Relaxed structures from a DFT study of CH3 adsorbed on Ni(111)

They can include metastable forms and reference structures, such as a clean host or a free molecule. Learned potentials proposed many of the starting structures, and made any amorphous part.

A slab (CH3Ni64, net moment 39.2 μB), relaxed in rev-vdW-DF2 with the first 32 atoms held:
68
Lattice="9.8909 0 0 -4.9455 8.5658 0 0 0 22.5" pbc="T T F"
Ni 0 0 6
Ni 2.473 0 6
Ni 4.946 0 6
Ni 7.418 0 6
Ni -1.236 2.141 6
Ni 1.236 2.141 6
Ni 3.709 2.141 6
Ni 6.182 2.141 6
Ni -2.473 4.283 6
Ni 0 4.283 6
Ni 2.473 4.283 6
Ni 4.946 4.283 6
Ni -3.709 6.424 6
Ni -1.236 6.424 6
Ni 1.236 6.424 6
Ni 3.709 6.424 6
Ni 0 1.428 8.019
Ni 2.473 1.428 8.019
Ni 4.946 1.428 8.019
Ni 7.418 1.428 8.019
Ni -1.236 3.569 8.019
Ni 1.236 3.569 8.019
Ni 3.709 3.569 8.019
Ni 6.182 3.569 8.019
Ni -2.473 5.71 8.019
Ni 0 5.71 8.019
Ni 2.473 5.71 8.019
Ni 4.946 5.71 8.019
Ni -3.709 7.852 8.019
Ni -1.236 7.852 8.019
Ni 1.236 7.852 8.019
Ni 3.709 7.852 8.019
Ni 1.241 0.711 10.031
Ni 3.716 0.71 10.025
Ni 6.187 0.727 10.049
Ni 8.657 0.71 10.025
Ni 0.005 2.855 10.025
Ni 2.477 2.856 10.025
Ni 4.953 2.854 10.039
Ni 7.421 2.854 10.04
Ni -1.245 4.986 10.049
Ni 1.24 4.996 10.027
Ni 3.726 4.987 10.048
Ni 6.186 4.991 10.039
Ni -2.466 7.134 10.025
Ni 0.005 7.136 10.027
Ni 2.476 7.135 10.027
Ni 4.947 7.135 10.025
Ni -1.2 2.12 12.009
Ni 1.242 2.138 12.028
Ni 3.684 2.122 12.008
Ni 0.014 4.28 12.024
Ni 2.469 4.282 12.024
Ni -1.227 6.428 12.024
Ni 1.24 6.422 12.028
Ni 3.708 6.428 12.024
Ni -3.705 6.456 12.008
Ni -4.94 8.562 12.028
Ni -2.467 8.562 12.028
Ni 0.002 8.555 12.024
Ni 2.482 8.555 12.024
Ni 6.188 2.125 12.084
Ni -2.455 4.286 12.084
Ni 4.938 4.287 12.082
C 6.189 3.565 13.605
H 6.187 2.534 14.045
H 5.295 4.082 14.041
H 7.081 4.082 14.044

A slab (CH3Ni64, net moment 39.4 μB), relaxed in rev-vdW-DF2 with the first 32 atoms held:
68
Lattice="9.8909 0 0 -4.9455 8.5658 0 0 0 22.5" pbc="T T F"
Ni 0 0 6
Ni 2.473 0 6
Ni 4.946 0 6
Ni 7.418 0 6
Ni -1.236 2.141 6
Ni 1.236 2.141 6
Ni 3.709 2.141 6
Ni 6.182 2.141 6
Ni -2.473 4.283 6
Ni 0 4.283 6
Ni 2.473 4.283 6
Ni 4.946 4.283 6
Ni -3.709 6.424 6
Ni -1.236 6.424 6
Ni 1.236 6.424 6
Ni 3.709 6.424 6
Ni 0 1.428 8.019
Ni 2.473 1.428 8.019
Ni 4.946 1.428 8.019
Ni 7.418 1.428 8.019
Ni -1.236 3.569 8.019
Ni 1.236 3.569 8.019
Ni 3.709 3.569 8.019
Ni 6.182 3.569 8.019
Ni -2.473 5.71 8.019
Ni 0 5.71 8.019
Ni 2.473 5.71 8.019
Ni 4.946 5.71 8.019
Ni -3.709 7.852 8.019
Ni -1.236 7.852 8.019
Ni 1.236 7.852 8.019
Ni 3.709 7.852 8.019
Ni 1.241 0.711 10.028
Ni 3.715 0.711 10.028
Ni 6.186 0.714 10.022
Ni 8.658 0.711 10.028
Ni 0.005 2.852 10.028
Ni 2.478 2.853 10.028
Ni 4.948 2.862 10.039
Ni 7.426 2.861 10.04
Ni -1.238 4.987 10.04
Ni 1.241 4.995 10.028
Ni 3.72 4.988 10.04
Ni 6.186 4.994 10.038
Ni -2.477 7.132 10.04
Ni 0.002 7.134 10.022
Ni 2.479 7.135 10.022
Ni 4.958 7.134 10.04
Ni 0.005 0.003 12.023
Ni 2.478 0.002 12.022
Ni -1.224 2.135 12.023
Ni 1.243 2.138 12.03
Ni 3.71 2.135 12.022
Ni 6.188 2.106 12.009
Ni 0.012 4.275 12.023
Ni 2.473 4.277 12.023
Ni -1.202 6.436 12.009
Ni 1.241 6.422 12.024
Ni 3.685 6.438 12.009
Ni 0.005 8.563 12.025
Ni 2.477 8.563 12.024
Ni -2.466 4.279 12.093
Ni 4.951 4.28 12.093
Ni -3.704 6.42 12.093
C 6.19 4.992 13.637
H 5.298 4.475 14.074
H 7.084 4.476 14.071
H 6.191 6.022 14.075

A slab (CH3Ni64, net moment 39.2 μB), relaxed in rev-vdW-DF2 with the first 32 atoms held:
68
Lattice="9.8909 0 0 -4.9455 8.5658 0 0 0 22.5" pbc="T T F"
Ni 0 0 6
Ni 2.473 0 6
Ni 4.946 0 6
Ni 7.418 0 6
Ni -1.236 2.141 6
Ni 1.236 2.141 6
Ni 3.709 2.141 6
Ni 6.182 2.141 6
Ni -2.473 4.283 6
Ni 0 4.283 6
Ni 2.473 4.283 6
Ni 4.946 4.283 6
Ni -3.709 6.424 6
Ni -1.236 6.424 6
Ni 1.236 6.424 6
Ni 3.709 6.424 6
Ni 0 1.428 8.019
Ni 2.473 1.428 8.019
Ni 4.946 1.428 8.019
Ni 7.418 1.428 8.019
Ni -1.236 3.569 8.019
Ni 1.236 3.569 8.019
Ni 3.709 3.569 8.019
Ni 6.182 3.569 8.019
Ni -2.473 5.71 8.019
Ni 0 5.71 8.019
Ni 2.473 5.71 8.019
Ni 4.946 5.71 8.019
Ni -3.709 7.852 8.019
Ni -1.236 7.852 8.019
Ni 1.236 7.852 8.019
Ni 3.709 7.852 8.019
Ni 1.24 0.725 10.044
Ni 3.712 0.713 10.026
Ni 6.186 0.713 10.031
Ni 8.66 0.713 10.027
Ni 0.015 2.847 10.045
Ni 2.465 2.847 10.044
Ni 4.946 2.853 10.032
Ni 7.426 2.853 10.032
Ni -1.231 4.991 10.032
Ni 1.24 4.993 10.027
Ni 3.711 4.991 10.032
Ni 6.185 4.995 10.03
Ni -2.471 7.139 10.032
Ni 0.003 7.135 10.031
Ni 2.478 7.135 10.031
Ni 4.951 7.139 10.032
Ni 3.718 2.14 12.02
Ni 6.185 2.139 12.029
Ni 8.652 2.14 12.021
Ni -2.473 4.283 12.029
Ni 0 4.286 12.02
Ni 2.478 4.285 12.02
Ni 4.951 4.283 12.029
Ni -3.707 6.42 12.029
Ni -1.233 6.423 12.029
Ni 1.24 6.425 12.027
Ni 3.712 6.423 12.03
Ni -2.467 8.559 12.02
Ni 0.005 8.563 12.026
Ni 2.474 8.563 12.027
Ni 4.946 8.56 12.02
Ni 1.242 2.139 12.191
C 1.259 2.141 14.136
H 1.276 1.101 14.496
H 0.351 2.647 14.496
H 2.152 2.676 14.492
